Relaxed point defects in Pt3AgSn6 (I4/mmm)

Each is one defect in a periodic cell, named by the atoms that it adds and removes. Nearby atoms may have rearranged, and its site needn't be the most stable one. Unless it was free, the lattice is the bulk crystal's, which may come from another functional.

One interstitial H atom (Ag4HPt12Sn24), relaxed in r2SCAN with the lattice free:
41
Lattice="-9.3341 0 0 0 -9.423 -0.0114 0 0.0108 9.9522" pbc="T T T"
Sn -7.056 -4.727 0
Sn -2.193 -4.727 0
Pt -9.291 -3.113 0.008
Pt -6.242 -0.026 0.034
Pt -3.006 -0.026 0.034
Sn -4.624 -7.173 0.081
Pt -4.624 -4.712 1.528
Sn -7.749 -7.875 1.644
Sn -1.499 -7.875 1.644
Sn -7.74 -1.585 1.667
Sn -1.508 -1.585 1.667
Ag -4.624 -9.418 2.519
Ag -9.291 -4.728 2.469
Sn -6.182 -6.267 3.309
Sn -3.066 -6.267 3.309
Sn -6.17 -3.192 3.341
Sn -3.078 -3.192 3.341
Pt -9.291 -0.022 3.389
Pt -4.624 -7.761 4.944
Sn -6.862 0 4.928
Sn -2.386 0 4.928
Sn -9.291 -7.034 4.976
Pt -7.736 -4.756 4.964
Pt -1.512 -4.756 4.964
Sn -9.291 -2.455 4.977
Pt -4.624 -1.745 5.084
Pt -9.291 -0.021 6.542
Sn -6.181 -6.305 6.621
Sn -3.067 -6.305 6.621
H -4.624 -1.113 6.603
Sn -6.244 -3.259 6.656
Sn -3.004 -3.259 6.656
Ag -9.291 -4.709 7.478
Ag -4.624 -8.964 7.626
Sn -7.756 -7.883 8.306
Sn -1.492 -7.883 8.306
Sn -7.743 -1.559 8.305
Sn -1.505 -1.559 8.305
Pt -4.624 -4.703 8.395
Pt -9.291 -6.319 9.943
Sn -4.624 -2.261 9.946
